Relaxed structures from a DFT study of CH3C(C)CHC(C)CH3 adsorbed on Ru(0001) precovered with 3.9 N per nm²

They can include metastable forms and reference structures, such as a clean host or a free molecule. Learned potentials proposed many of the starting structures, and made any amorphous part.

A slab (C7H7N4Ru64), relaxed in rev-vdW-DF2 with the first 32 atoms held:
82
Lattice="10.8425 0 0 -5.4212 9.3898 0 0 0 25" pbc="T T F"
Ru 0 1.565 6
Ru 2.711 1.565 6
Ru 5.421 1.565 6
Ru 8.132 1.565 6
Ru -1.355 3.912 6
Ru 1.355 3.912 6
Ru 4.066 3.912 6
Ru 6.777 3.912 6
Ru -2.711 6.26 6
Ru 0 6.26 6
Ru 2.711 6.26 6
Ru 5.421 6.26 6
Ru -4.066 8.607 6
Ru -1.355 8.607 6
Ru 1.355 8.607 6
Ru 4.066 8.607 6
Ru 1.355 0.783 8.138
Ru 4.066 0.783 8.138
Ru 6.777 0.783 8.138
Ru 9.487 0.783 8.138
Ru 0 3.13 8.138
Ru 2.711 3.13 8.138
Ru 5.421 3.13 8.138
Ru 8.132 3.13 8.138
Ru -1.355 5.477 8.138
Ru 1.355 5.477 8.138
Ru 4.066 5.477 8.138
Ru 6.777 5.477 8.138
Ru -2.711 7.825 8.138
Ru 0 7.825 8.138
Ru 2.711 7.825 8.138
Ru 5.421 7.825 8.138
Ru 8.124 1.58 10.249
Ru 2.737 6.26 10.242
Ru -1.365 8.596 10.248
Ru -0.01 1.57 10.295
Ru 2.709 1.567 10.304
Ru 5.428 1.569 10.269
Ru -1.361 3.903 10.256
Ru 1.369 3.9 10.285
Ru 4.073 3.915 10.253
Ru 6.798 3.909 10.276
Ru -2.701 6.277 10.305
Ru -0.002 6.26 10.285
Ru 5.432 6.268 10.267
Ru -4.05 8.608 10.26
Ru 1.364 8.598 10.29
Ru 4.074 8.594 10.26
Ru 6.768 5.465 12.32
Ru 9.488 0.722 12.382
Ru 1.303 0.834 12.399
Ru 4.109 0.829 12.385
Ru 6.746 0.765 12.38
Ru 0.04 3.111 12.392
Ru 2.667 3.076 12.443
Ru 5.427 3.129 12.38
Ru -1.356 5.513 12.38
Ru 1.34 5.477 12.364
Ru 0.045 7.801 12.382
Ru 2.724 7.794 12.395
Ru 5.377 7.808 12.383
Ru 8.078 3.147 12.47
Ru 4.109 5.493 12.459
Ru -2.716 7.792 12.477
N 8.115 1.457 13.479
N -1.29 3.967 13.478
N -1.249 8.649 13.471
N -4.177 8.652 13.49
C 4.188 3.911 13.697
C 2.741 6.287 13.688
C 3.205 3.43 14.613
C 1.838 5.616 14.566
C 2.012 4.202 14.788
H 0.711 7.372 15.134
H 4.25 1.616 15.154
H 1.211 3.715 15.358
C 3.441 2.256 15.532
H -0.088 5.825 15.537
C 0.881 6.344 15.482
H 2.531 1.645 15.638
H 3.729 2.623 16.531
H 1.305 6.389 16.499

A slab (C7H7N4Ru64), relaxed in rev-vdW-DF2 with the first 32 atoms held:
82
Lattice="10.8425 0 0 -5.4212 9.3898 0 0 0 25" pbc="T T F"
Ru 0 1.565 6
Ru 2.711 1.565 6
Ru 5.421 1.565 6
Ru 8.132 1.565 6
Ru -1.355 3.912 6
Ru 1.355 3.912 6
Ru 4.066 3.912 6
Ru 6.777 3.912 6
Ru -2.711 6.26 6
Ru 0 6.26 6
Ru 2.711 6.26 6
Ru 5.421 6.26 6
Ru -4.066 8.607 6
Ru -1.355 8.607 6
Ru 1.355 8.607 6
Ru 4.066 8.607 6
Ru 1.355 0.783 8.138
Ru 4.066 0.783 8.138
Ru 6.777 0.783 8.138
Ru 9.487 0.783 8.138
Ru 0 3.13 8.138
Ru 2.711 3.13 8.138
Ru 5.421 3.13 8.138
Ru 8.132 3.13 8.138
Ru -1.355 5.477 8.138
Ru 1.355 5.477 8.138
Ru 4.066 5.477 8.138
Ru 6.777 5.477 8.138
Ru -2.711 7.825 8.138
Ru 0 7.825 8.138
Ru 2.711 7.825 8.138
Ru 5.421 7.825 8.138
Ru -0.013 1.568 10.24
Ru 6.786 3.919 10.23
Ru 0.011 6.269 10.236
Ru 2.687 6.272 10.244
Ru -1.354 8.606 10.249
Ru 2.723 1.56 10.28
Ru 5.424 1.566 10.299
Ru 8.137 1.558 10.292
Ru -1.357 3.895 10.272
Ru 1.359 3.924 10.298
Ru 4.079 3.906 10.269
Ru -2.705 6.262 10.297
Ru 5.451 6.253 10.285
Ru -4.08 8.609 10.3
Ru 1.336 8.594 10.288
Ru 4.067 8.615 10.275
Ru 6.806 0.748 12.332
Ru 2.782 3.119 12.323
Ru 4.093 5.449 12.344
Ru 1.411 0.789 12.371
Ru 4.061 0.87 12.399
Ru 5.373 3.096 12.381
Ru 8.174 3.1 12.388
Ru -0.002 3.173 12.383
Ru -1.355 5.431 12.389
Ru 6.823 5.506 12.406
Ru -2.765 7.834 12.401
Ru 5.492 7.764 12.446
Ru 9.457 0.798 12.483
Ru 1.387 5.456 12.465
Ru 0.019 7.841 12.48
Ru 2.709 7.835 12.47
N 6.795 3.877 13.445
N 0.11 1.643 13.47
N -0.075 6.167 13.531
N -1.441 8.694 13.481
C 2.759 6.234 13.689
C 4.01 8.637 13.735
C 3.787 5.758 14.546
C 4.945 8.044 14.635
C 4.926 6.618 14.758
H 2.855 3.874 15.05
H 0.492 0.467 15.329
H 5.765 6.175 15.309
C 3.639 4.547 15.433
H 4.583 3.986 15.501
H -4.009 8.356 15.638
C -5.016 8.8 15.599
H 3.348 4.861 16.45
H 5.386 8.733 16.608

A slab (C7H7N4Ru64), relaxed in rev-vdW-DF2 with the first 32 atoms held:
82
Lattice="10.8425 0 0 -5.4212 9.3898 0 0 0 25" pbc="T T F"
Ru 0 1.565 6
Ru 2.711 1.565 6
Ru 5.421 1.565 6
Ru 8.132 1.565 6
Ru -1.355 3.912 6
Ru 1.355 3.912 6
Ru 4.066 3.912 6
Ru 6.777 3.912 6
Ru -2.711 6.26 6
Ru 0 6.26 6
Ru 2.711 6.26 6
Ru 5.421 6.26 6
Ru -4.066 8.607 6
Ru -1.355 8.607 6
Ru 1.355 8.607 6
Ru 4.066 8.607 6
Ru 1.355 0.783 8.138
Ru 4.066 0.783 8.138
Ru 6.777 0.783 8.138
Ru 9.487 0.783 8.138
Ru 0 3.13 8.138
Ru 2.711 3.13 8.138
Ru 5.421 3.13 8.138
Ru 8.132 3.13 8.138
Ru -1.355 5.477 8.138
Ru 1.355 5.477 8.138
Ru 4.066 5.477 8.138
Ru 6.777 5.477 8.138
Ru -2.711 7.825 8.138
Ru 0 7.825 8.138
Ru 2.711 7.825 8.138
Ru 5.421 7.825 8.138
Ru 2.717 1.562 10.245
Ru 8.13 1.576 10.245
Ru 6.777 3.899 10.204
Ru 0 1.549 10.274
Ru 5.416 1.563 10.304
Ru -1.375 3.915 10.274
Ru 1.362 3.896 10.275
Ru 4.073 3.917 10.301
Ru -2.719 6.241 10.275
Ru 5.421 6.241 10.259
Ru 0.01 6.266 10.275
Ru 2.723 6.278 10.251
Ru -4.053 8.618 10.268
Ru -1.355 8.62 10.279
Ru 1.375 8.597 10.259
Ru 4.039 8.607 10.252
Ru -0.064 3.17 12.324
Ru -1.276 5.49 12.334
Ru 1.296 0.778 12.435
Ru 4.095 0.771 12.395
Ru 6.787 0.803 12.377
Ru 9.556 0.79 12.399
Ru 5.415 3.128 12.394
Ru 8.205 3.084 12.4
Ru 2.707 3.16 12.387
Ru 1.284 5.385 12.391
Ru 4.074 5.446 12.393
Ru -2.69 7.733 12.374
Ru -0.105 7.803 12.389
Ru 6.779 5.543 12.468
Ru 2.715 7.812 12.485
Ru 5.499 7.867 12.452
N 2.744 1.585 13.446
N 6.81 3.849 13.455
N 2.688 6.108 13.472
N 1.232 8.656 13.459
C 6.716 7.048 13.809
C 5.282 9.333 13.814
C -3.808 7.347 15.143
C 0.277 0.074 15.158
H -2.248 5.858 15.284
H 0.258 2.207 15.44
C -4.319 8.506 15.763
C -0.144 1.3 15.923
H 9.602 1.4 15.918
C -2.957 6.39 15.934
H 7.242 5.627 16.404
H -2.402 6.909 16.728
H -4.008 8.695 16.795
H 0.214 1.269 16.961

A slab (C7H7N4Ru64), relaxed in rev-vdW-DF2 with the first 32 atoms held:
82
Lattice="10.8425 0 0 -5.4212 9.3898 0 0 0 25" pbc="T T F"
Ru 0 1.565 6
Ru 2.711 1.565 6
Ru 5.421 1.565 6
Ru 8.132 1.565 6
Ru -1.355 3.912 6
Ru 1.355 3.912 6
Ru 4.066 3.912 6
Ru 6.777 3.912 6
Ru -2.711 6.26 6
Ru 0 6.26 6
Ru 2.711 6.26 6
Ru 5.421 6.26 6
Ru -4.066 8.607 6
Ru -1.355 8.607 6
Ru 1.355 8.607 6
Ru 4.066 8.607 6
Ru 1.355 0.783 8.138
Ru 4.066 0.783 8.138
Ru 6.777 0.783 8.138
Ru 9.487 0.783 8.138
Ru 0 3.13 8.138
Ru 2.711 3.13 8.138
Ru 5.421 3.13 8.138
Ru 8.132 3.13 8.138
Ru -1.355 5.477 8.138
Ru 1.355 5.477 8.138
Ru 4.066 5.477 8.138
Ru 6.777 5.477 8.138
Ru -2.711 7.825 8.138
Ru 0 7.825 8.138
Ru 2.711 7.825 8.138
Ru 5.421 7.825 8.138
Ru 2.715 1.561 10.236
Ru -1.347 3.922 10.249
Ru 1.348 8.608 10.227
Ru 8.132 1.548 10.281
Ru 0.005 1.569 10.283
Ru 5.415 1.565 10.28
Ru 1.358 3.909 10.273
Ru 4.072 3.909 10.28
Ru 6.789 3.912 10.281
Ru -2.69 6.252 10.251
Ru -0.011 6.252 10.298
Ru 2.704 6.261 10.262
Ru 5.408 6.261 10.277
Ru -4.058 8.602 10.291
Ru -1.355 8.614 10.285
Ru 4.053 8.611 10.27
Ru 5.491 3.158 12.341
Ru 1.313 0.761 12.383
Ru 4.091 0.768 12.39
Ru 6.741 0.85 12.397
Ru 9.523 0.758 12.404
Ru 0.027 3.112 12.387
Ru 8.081 3.05 12.394
Ru 2.701 3.179 12.385
Ru 4.109 5.423 12.376
Ru 1.392 5.454 12.401
Ru 6.697 5.453 12.389
Ru -2.708 7.847 12.384
Ru -0.034 7.826 12.392
Ru 5.436 7.823 12.364
Ru -1.327 5.48 12.483
Ru 2.722 7.813 12.508
N 2.705 1.569 13.432
N -1.353 3.775 13.479
N -2.812 6.303 13.47
N 1.207 8.694 13.507
C 2.731 6.188 13.725
C 4.116 8.628 13.731
C 3.29 6.025 15.017
C 4.598 8.196 14.984
H 0.457 0.54 15.198
H 2.726 3.944 15.216
C 4.159 6.983 15.566
C 2.899 4.828 15.846
C 5.541 9.063 15.782
H -4.42 8.491 16.108
H 1.953 5.04 16.372
H 3.667 4.591 16.596
H 4.572 6.751 16.554
H 10.449 0.046 16.683

A slab (N4Ru64), relaxed in rev-vdW-DF2 with the first 32 atoms held:
68
Lattice="10.8425 0 0 -5.4212 9.3898 0 0 0 25" pbc="T T F"
Ru 0 1.565 6
Ru 2.711 1.565 6
Ru 5.421 1.565 6
Ru 8.132 1.565 6
Ru -1.355 3.912 6
Ru 1.355 3.912 6
Ru 4.066 3.912 6
Ru 6.777 3.912 6
Ru -2.711 6.26 6
Ru 0 6.26 6
Ru 2.711 6.26 6
Ru 5.421 6.26 6
Ru -4.066 8.607 6
Ru -1.355 8.607 6
Ru 1.355 8.607 6
Ru 4.066 8.607 6
Ru 1.355 0.783 8.138
Ru 4.066 0.783 8.138
Ru 6.777 0.783 8.138
Ru 9.487 0.783 8.138
Ru 0 3.13 8.138
Ru 2.711 3.13 8.138
Ru 5.421 3.13 8.138
Ru 8.132 3.13 8.138
Ru -1.355 5.477 8.138
Ru 1.355 5.477 8.138
Ru 4.066 5.477 8.138
Ru 6.777 5.477 8.138
Ru -2.711 7.825 8.138
Ru 0 7.825 8.138
Ru 2.711 7.825 8.138
Ru 5.421 7.825 8.138
Ru -4.058 8.596 10.246
Ru -1.36 8.596 10.24
Ru -0.009 1.572 10.302
Ru 2.71 1.565 10.283
Ru 5.428 1.568 10.277
Ru 8.127 1.578 10.266
Ru -1.364 3.912 10.255
Ru 1.373 3.903 10.271
Ru 4.058 3.909 10.267
Ru 6.794 3.903 10.293
Ru -2.707 6.281 10.308
Ru -0.005 6.261 10.283
Ru 2.723 6.251 10.265
Ru 5.419 6.263 10.275
Ru 1.349 8.605 10.288
Ru 4.079 8.596 10.282
Ru 5.384 3.163 12.328
Ru 6.742 5.446 12.33
Ru 1.409 5.5 12.319
Ru 4.074 5.47 12.329
Ru 2.712 7.76 12.321
Ru 9.502 0.732 12.388
Ru 6.733 0.76 12.383
Ru 1.321 0.854 12.401
Ru 4.103 0.87 12.397
Ru 0.094 3.13 12.398
Ru 2.711 3.108 12.354
Ru -1.347 5.519 12.387
Ru 0.082 7.775 12.4
Ru 5.332 7.773 12.4
Ru 8.092 3.157 12.466
Ru -2.714 7.808 12.484
N -1.229 8.659 13.445
N 8.115 1.464 13.458
N -1.258 3.977 13.458
N -4.197 8.646 13.455
